Relaxed structures: Rb2CsNbO4

In Rb2CsNbO4, every O atom was replaced by S or Se. Each began in the structure of Rb2CsNbO4, and the atoms and the lattice relaxed within its symmetry.

Rb2CsNbO4 (I-42m), relaxed in SG4 (VASP):
{"group": "I-42m", "cell": {"a": 6.206, "c": 10.366}, "sites": [["Cs", "2a", 0, 0, 0], ["Nb", "2b", 0, 0, 0.5], ["O", "8i", 0.1742, 0.1742, 0.6019], ["Rb", "4d", 0, 0.5, 0.25]]}

Rb2CsNbS4 (I-42m), unstable to distortion according to a learned potential, relaxed in SG4 (VASP):
{"group": "I-42m", "cell": {"a": 7.357, "c": 12.059}, "sites": [["Cs", "2a", 0, 0, 0], ["Nb", "2b", 0, 0, 0.5], ["Rb", "4d", 0, 0.5, 0.25], ["S", "8i", 0.1812, 0.1812, 0.6055]]}

Rb2CsNbSe4 (I-42m), unstable to distortion according to a learned potential, relaxed in SG4 (VASP):
{"group": "I-42m", "cell": {"a": 7.644, "c": 12.639}, "sites": [["Cs", "2a", 0, 0, 0], ["Nb", "2b", 0, 0, 0.5], ["Rb", "4d", 0, 0.5, 0.25], ["Se", "8i", 0.1839, 0.1839, 0.606]]}
